Relaxed structures: Fm-3m LaMg3(100) on I41/a SrMoO4(001)

1 cell of LaMg3(100) on 1 of SrMoO4(001), with [01-1] along [100]; the film is strained by +2.1% and +2.1% in the plane and −1.9% along its normal. The learned potential PET-MAD placed the film on the substrate, for up to three pairs of terminations. DFT then relaxed up to 6 Å on each side of the interface, with the rest of the substrate held and the rest of the film rigid, and the same atoms of each slab alone.

The interface (4 La, 12 Mg, 7 Mo, 28 O and 7 Sr atoms), relaxed in r2SCAN+rVV10:
58
Lattice="5.3917 0 0 0 5.3917 0 0 0 48" pbc="T T F"
O 4.553 1.185 6.726
O 0.833 4.214 6.723
Mo 5.388 0.002 7.713
Sr 2.691 2.696 7.693
O 1.288 0.849 8.634
O 4.1 4.542 8.633
O 4.12 1.903 9.651
O 1.27 3.488 9.653
Sr 2.694 0 10.619
Mo 5.391 2.695 10.61
O 0.76 1.437 11.599
O 4.63 3.954 11.598
O 3.457 1.424 12.62
O 1.934 3.968 12.62
Sr 0 0 13.6
Mo 2.696 2.696 13.6
O 1.424 1.934 14.58
O 3.968 3.457 14.58
O 3.968 0.761 15.593
O 1.424 4.63 15.593
Mo 2.696 0 16.573
Sr 0 2.696 16.573
O 1.934 1.272 17.553
O 3.457 4.12 17.553
O 4.63 1.272 18.566
O 0.761 4.12 18.566
Mo 0 0 19.546
Sr 2.696 2.696 19.546
O 1.272 0.761 20.526
O 4.12 4.63 20.526
O 4.145 1.909 21.544
O 1.248 3.483 21.544
Mo 0.002 2.695 22.524
Sr 2.698 5.391 22.504
O 0.841 1.481 23.525
O 4.557 3.908 23.529
O 3.51 1.297 24.516
O 1.893 4.095 24.521
Mo 2.706 2.697 25.312
Sr 0.006 0.002 25.401
O 1.458 2.008 26.482
O 3.959 3.382 26.479
La 0.013 2.7 28.228
Mg 2.708 0.007 28.762
Mg 0.012 0.005 30.286
Mg 2.709 2.702 30.394
La 2.708 0.007 32.175
Mg 0.012 2.702 32.184
Mg 0.012 0.006 34.029
Mg 2.708 2.702 34.029
Mg 2.708 0.006 35.861
La 0.012 2.702 35.861
Mg 0.021 0.006 37.638
Mg 2.712 2.704 37.639
La 2.714 0.007 39.435
Mg 0.015 2.697 39.482
Mg 0.014 0.002 41.353
Mg 2.713 2.697 41.353

The strained slab of Fm-3m LaMg3(100) alone (4 La and 12 Mg atoms), relaxed in r2SCAN+rVV10:
16
Lattice="5.3917 0 0 0 5.3917 0 0 0 25.92" pbc="T T F"
La 0.02 2.708 6.464
Mg 2.714 0.012 6.673
Mg 0.019 0.012 8.343
Mg 2.716 2.708 8.343
La 2.715 0.012 10.194
Mg 0.02 2.708 10.168
Mg 0.019 0.012 12.02
Mg 2.715 2.708 12.02
Mg 2.715 0.012 13.852
La 0.019 2.708 13.852
Mg 0.028 0.012 15.629
Mg 2.719 2.71 15.629
La 2.721 0.013 17.426
Mg 0.022 2.704 17.472
Mg 0.021 0.008 19.343
Mg 2.721 2.703 19.343

The interface (4 La, 12 Mg, 7 Mo, 28 O and 7 Sr atoms), relaxed in r2SCAN+rVV10:
58
Lattice="5.3917 0 0 0 5.3917 0 0 0 48" pbc="T T F"
O 4.553 1.185 6.694
O 0.833 4.214 6.692
Mo 5.388 0.002 7.681
Sr 2.691 2.696 7.662
O 1.288 0.849 8.602
O 4.1 4.542 8.601
O 4.12 1.903 9.62
O 1.27 3.488 9.621
Sr 2.694 0 10.587
Mo 5.391 2.695 10.579
O 0.76 1.437 11.567
O 4.63 3.954 11.566
O 3.457 1.424 12.588
O 1.934 3.968 12.588
Sr 0 0 13.568
Mo 2.696 2.696 13.568
O 1.424 1.934 14.548
O 3.968 3.457 14.548
O 3.968 0.761 15.561
O 1.424 4.63 15.561
Mo 2.696 0 16.541
Sr 0 2.696 16.541
O 1.934 1.272 17.522
O 3.457 4.12 17.522
O 4.63 1.272 18.535
O 0.761 4.12 18.535
Mo 0 0 19.515
Sr 2.696 2.696 19.515
O 1.272 0.761 20.495
O 4.12 4.63 20.495
O 4.155 1.92 21.519
O 1.237 3.473 21.53
Sr 2.683 0.006 22.468
Mo 5.382 2.706 22.525
O 0.849 1.486 23.512
O 4.55 3.965 23.484
O 3.581 1.423 24.378
O 1.821 4.045 24.485
Mo 2.704 2.7 25.286
Sr 5.364 0.034 25.394
O 1.614 1.819 26.429
O 3.871 3.5 26.412
Mg 1.451 1.383 28.39
Mg 4.064 3.852 28.386
Mg 1.426 3.925 30.369
La 4.152 1.166 30.473
Mg 1.446 1.212 32.256
Mg 4.128 3.88 32.257
Mg 4.129 1.207 34.063
La 1.433 3.903 34.063
Mg 1.433 1.207 35.896
Mg 4.129 3.903 35.896
La 4.125 1.208 37.667
Mg 1.434 3.903 37.712
Mg 1.434 1.211 39.495
Mg 4.129 3.901 39.495
Mg 4.13 1.2 41.11
La 1.433 3.904 41.366

The strained slab of Fm-3m LaMg3(100) alone (4 La and 12 Mg atoms), relaxed in r2SCAN+rVV10:
16
Lattice="5.3917 0 0 0 5.3917 0 0 0 25.92" pbc="T T F"
Mg 1.413 1.231 6.457
Mg 4.113 3.928 6.457
Mg 1.416 3.928 8.389
La 4.111 1.233 8.451
Mg 1.415 1.233 10.259
Mg 4.112 3.929 10.259
Mg 4.111 1.234 12.056
La 1.415 3.93 12.056
Mg 1.415 1.234 13.889
Mg 4.111 3.93 13.889
La 4.107 1.235 15.66
Mg 1.416 3.93 15.705
Mg 1.416 1.238 17.489
Mg 4.111 3.928 17.488
Mg 4.112 1.227 19.103
La 1.415 3.931 19.359
